Relaxed structures: Ama2 Sr2GeSe4(010) on P-4m2 InGaAs2(100) [zincblende (110)]

1 cell of Sr2GeSe4(010) on 3 of InGaAs2(100), with [001] along [011]; the film is strained by −1.0% and −3.1% in the plane and +1.9% along its normal. The learned potential PET-MAD placed the film on the substrate, for up to three pairs of terminations. DFT then relaxed up to 6 Å on each side of the interface, with the rest of the substrate held and the rest of the film rigid, and the same atoms of each slab alone.

The interface (36 As, 18 Ga, 8 Ge, 18 In, 32 Se and 16 Sr atoms), relaxed in r2SCAN+rVV10:
128
Lattice="4.1287 5.929 0 -8.2574 5.929 0 0 0 60.48" pbc="T T F"
As -0.004 1.472 7.476
As -4.133 7.401 7.476
As -0.004 7.401 7.476
Ga -2.068 2.571 8.244
Ga -6.197 8.5 8.244
Ga -2.068 8.5 8.244
In 0.001 0.029 9.711
In -4.128 5.958 9.711
In 0.001 5.958 9.711
As -2.065 4.346 9.905
As 2.063 4.346 9.905
As -2.065 10.274 9.905
As 0.002 1.565 11.881
Ga -2.063 2.944 11.947
As -4.127 7.494 11.881
As 0.002 7.494 11.881
Ga -6.191 8.873 11.947
Ga -2.063 8.873 11.947
In 0 0 13.982
As -2.064 4.327 13.982
As 2.064 4.327 13.982
In -4.129 5.929 13.982
In 0 5.929 13.982
As -2.064 10.256 13.982
As 0 1.602 16.047
Ga -2.064 2.965 16.047
Ga 2.064 2.965 16.047
As -4.129 7.531 16.047
As 0 7.531 16.047
Ga -2.064 8.893 16.047
In 0 0 18.111
As -2.064 4.327 18.111
As 2.064 4.327 18.111
In -4.129 5.929 18.111
In 0 5.929 18.111
As -2.064 10.256 18.111
As 0 1.602 20.175
Ga -2.064 2.965 20.175
Ga 2.064 2.965 20.175
As -4.129 7.531 20.175
As 0 7.531 20.175
Ga -2.064 8.893 20.175
In 0 0 22.24
As -2.064 4.327 22.24
As 2.064 4.327 22.24
In -4.129 5.929 22.24
In 0 5.929 22.24
As -2.064 10.256 22.24
As 0 1.602 24.304
Ga -2.064 2.965 24.304
Ga 2.064 2.965 24.304
As -4.129 7.531 24.304
As 0 7.531 24.304
Ga -2.064 8.893 24.304
As 2.042 4.346 26.284
In -4.126 11.826 26.305
As -2.05 4.336 26.388
In -4.12 5.921 26.385
In -0.011 5.996 26.449
As -2.062 10.226 26.399
Ga -6.121 8.813 28.228
As -0.02 1.698 28.3
Ga -2.074 3.098 28.543
As -4.101 7.433 28.52
Ga -2.104 8.93 28.54
As -0.001 7.616 28.557
In -4.111 11.544 29.824
As 1.994 4.2 30.195
In -0.023 5.799 30.444
In -4.173 5.703 30.554
As -2.173 10.099 30.728
As -2.04 4.181 30.755
Se 1.412 6.493 32.838
Sr -4.892 9.967 32.773
Se -3.937 7.118 32.877
Sr -1.21 3.039 33.815
Se -4.171 3.583 34.374
Ge -4.971 5.768 34.539
Se -7.327 5.723 34.567
Se 1.63 3.435 35.142
Ge 0.929 5.69 35.074
Se -1.357 5.735 35.353
Sr -2.597 8.607 35.525
Se 2.045 7.102 36.608
Se -4.471 6.681 36.664
Sr -3.106 4.072 37.489
Sr -7.344 6.984 37.477
Se -2.033 10.056 38.231
Se -0.285 3.653 38.332
Sr 1.216 5.842 39.555
Se -2.158 6.503 39.819
Se -5.323 8.735 39.829
Ge -2.979 8.703 39.911
Se -0.091 0.574 40.541
Se -3.259 2.802 40.533
Ge -0.915 2.774 40.45
Sr -4.98 5.843 40.801
Se -2.346 9.581 42.03
Se 0.034 4.128 42.128
Sr -1.069 6.99 42.87
Sr -5.198 9.957 42.873
Se -4.097 7.092 43.612
Se 1.78 6.617 43.714
Sr -0.848 2.877 44.937
Se -4.222 3.538 45.201
Se -7.388 5.77 45.211
Ge -5.043 5.739 45.293
Ge 1.149 5.738 45.832
Se 1.973 3.539 45.923
Se -1.195 5.766 45.915
Sr -2.915 8.807 46.183
Se -4.41 6.616 47.412
Se 2.098 7.092 47.51
Sr -3.183 3.996 48.242
Sr -7.248 7.135 48.217
Se -2.099 10.076 49.027
Se -0.329 3.805 49.077
Sr 1.59 5.671 50.305
Se -5.414 8.716 50.361
Se -2.355 6.483 50.561
Ge -3.133 8.712 50.677
Se -3.135 2.821 51.289
Ge -0.75 2.984 51.272
Se 0.023 0.773 51.412
Sr -5.265 5.807 51.447
Se 0.235 4.36 52.879
Se -2.676 9.507 52.878
Sr -0.85 7.154 53.015

The strained slab of Ama2 Sr2GeSe4(010) alone (8 Ge, 32 Se and 16 Sr atoms), relaxed in r2SCAN+rVV10:
56
Lattice="4.1287 5.929 0 -8.2574 5.929 0 0 0 33.6" pbc="T T F"
Sr -4.971 10.142 6.641
Se 1.448 6.547 6.786
Se -3.919 7.335 6.772
Sr -1.111 2.834 8.203
Se -4.092 3.736 8.25
Se -7.262 5.796 8.396
Ge -4.87 5.95 8.405
Ge 1.007 5.741 8.988
Se 1.796 3.514 9.104
Se -1.281 5.739 9.288
Sr -2.544 8.637 9.332
Se -4.432 6.764 10.596
Se 2.049 7.111 10.637
Sr -3.105 4.159 11.449
Sr -7.293 6.966 11.435
Se -2.02 10.056 12.16
Se -0.272 3.652 12.261
Sr 1.229 5.841 13.484
Se -2.145 6.503 13.748
Se -5.311 8.734 13.758
Ge -2.966 8.703 13.84
Ge -0.903 2.773 14.379
Se -0.079 0.574 14.47
Se -3.247 2.801 14.462
Sr -4.967 5.842 14.73
Se -2.334 9.58 15.959
Se 0.046 4.127 16.057
Sr -1.056 6.989 16.799
Sr -5.185 9.957 16.802
Se -4.085 7.091 17.542
Se 1.792 6.617 17.643
Sr -0.836 2.877 18.866
Se -4.209 3.538 19.13
Se -7.375 5.77 19.14
Ge -5.031 5.739 19.222
Ge 1.162 5.738 19.761
Se -1.183 5.766 19.844
Se 1.986 3.538 19.852
Sr -2.903 8.807 20.112
Se -4.398 6.616 21.341
Se 2.111 7.092 21.439
Sr -7.236 7.135 22.146
Sr -3.17 3.995 22.171
Se -0.316 3.804 23.006
Se -2.086 10.075 22.956
Sr 1.602 5.67 24.234
Se -5.402 8.716 24.29
Se -2.342 6.483 24.491
Ge -3.12 8.711 24.606
Se -3.123 2.82 25.218
Ge -0.737 2.984 25.201
Se 0.036 0.772 25.342
Sr -5.252 5.807 25.376
Se 0.248 4.36 26.808
Se -2.664 9.506 26.807
Sr -0.837 7.154 26.944

The interface (36 As, 18 Ga, 8 Ge, 18 In, 32 Se and 16 Sr atoms), relaxed in r2SCAN+rVV10:
128
Lattice="4.1287 5.929 0 -8.2574 5.929 0 0 0 60.48" pbc="T T F"
As -2.07 4.101 7.499
As 2.058 4.101 7.499
As -2.07 10.031 7.499
In -4.135 5.509 8.137
In -0.006 5.509 8.137
In -4.135 11.438 8.137
As 0 1.605 9.746
Ga -2.063 2.978 9.699
Ga 2.066 2.978 9.699
As -4.128 7.534 9.746
As 0 7.534 9.746
Ga -2.063 8.907 9.699
As -2.064 4.307 11.815
As 2.065 4.307 11.815
In -4.128 5.923 11.838
In 0.001 5.923 11.838
As -2.064 10.236 11.815
In -4.128 11.852 11.838
As 0 1.602 13.887
Ga -2.064 2.965 13.887
Ga 2.064 2.965 13.887
As -4.129 7.531 13.887
As 0 7.531 13.887
Ga -2.064 8.893 13.887
In 0 0 15.951
As -2.064 4.327 15.951
As 2.064 4.327 15.951
In -4.129 5.929 15.951
In 0 5.929 15.951
As -2.064 10.256 15.951
As 0 1.602 18.016
Ga -2.064 2.965 18.016
Ga 2.064 2.965 18.016
As -4.129 7.531 18.016
As 0 7.531 18.016
Ga -2.064 8.893 18.016
In 0 0 20.08
As -2.064 4.327 20.08
As 2.064 4.327 20.08
In -4.129 5.929 20.08
In 0 5.929 20.08
As -2.064 10.256 20.08
As 0 1.602 22.144
Ga -2.064 2.965 22.144
Ga 2.064 2.965 22.144
As -4.129 7.531 22.144
As 0 7.531 22.144
Ga -2.064 8.893 22.144
In 0 0 24.209
As -2.064 4.327 24.209
As 2.064 4.327 24.209
In -4.129 5.929 24.209
In 0 5.929 24.209
As -2.064 10.256 24.209
As -0.016 1.589 26.25
Ga -6.201 8.845 26.191
Ga -2.078 2.987 26.282
As -4.131 7.492 26.331
As 0.012 7.5 26.332
Ga -2.046 8.873 26.293
As 2.018 4.4 28.15
In -4.054 11.728 28.222
As -2.072 4.442 28.327
As -2.004 10.153 28.414
In -4.184 5.993 28.527
In -0.002 6.049 28.551
Ga -6.184 8.55 29.738
Ga -2.095 2.719 30.046
As -0.039 1.447 30.258
Ga -2.072 8.748 30.509
As -4.237 7.459 30.747
As 0.064 7.42 30.807
Se -1.88 10.225 32.569
Se -0.503 3.722 32.795
Sr -6.84 7.23 32.797
Sr 1.044 6.161 33.844
Se -1.945 6.752 34.234
Ge -2.772 8.924 34.373
Se -5.122 8.88 34.549
Ge -0.958 2.983 35.016
Se -0.258 0.715 35.174
Se -3.261 3.004 35.277
Sr -4.435 5.879 35.527
Se -2.251 9.872 36.478
Se 0.138 4.391 36.589
Sr -0.846 7.313 37.438
Sr -5.095 10.212 37.435
Se -3.904 7.361 38.185
Se 1.972 6.886 38.287
Sr -0.655 3.146 39.51
Se -4.029 3.807 39.774
Se -7.195 6.039 39.784
Ge -4.85 6.008 39.865
Ge 1.342 6.007 40.405
Se 2.166 3.808 40.496
Se -1.002 6.035 40.487
Sr -2.723 9.076 40.756
Se -4.218 6.885 41.985
Se -1.838 1.432 42.082
Sr -2.94 4.295 42.824
Sr -7.069 7.261 42.828
Se -5.969 4.396 43.567
Se -0.092 3.922 43.668
Sr 1.409 6.111 44.891
Se -1.965 6.772 45.156
Se -5.131 9.004 45.166
Ge -2.786 8.973 45.247
Ge -0.722 3.043 45.787
Se 0.102 0.843 45.877
Se -3.067 3.071 45.869
Sr -4.787 6.112 46.138
Se -2.153 9.85 47.367
Se 0.227 4.396 47.464
Sr -0.926 7.229 48.196
Sr -4.991 10.369 48.171
Se 1.928 7.038 49.031
Se -3.97 7.38 48.981
Sr -0.282 2.975 50.26
Se -7.286 6.021 50.315
Se -4.226 3.788 50.516
Ge -5.004 6.016 50.631
Se -0.878 6.054 51.243
Ge 1.507 6.218 51.226
Se 2.28 4.006 51.367
Sr -3.008 9.04 51.402
Se -1.636 1.665 52.833
Se -4.548 6.811 52.832
Sr -2.721 4.458 52.97
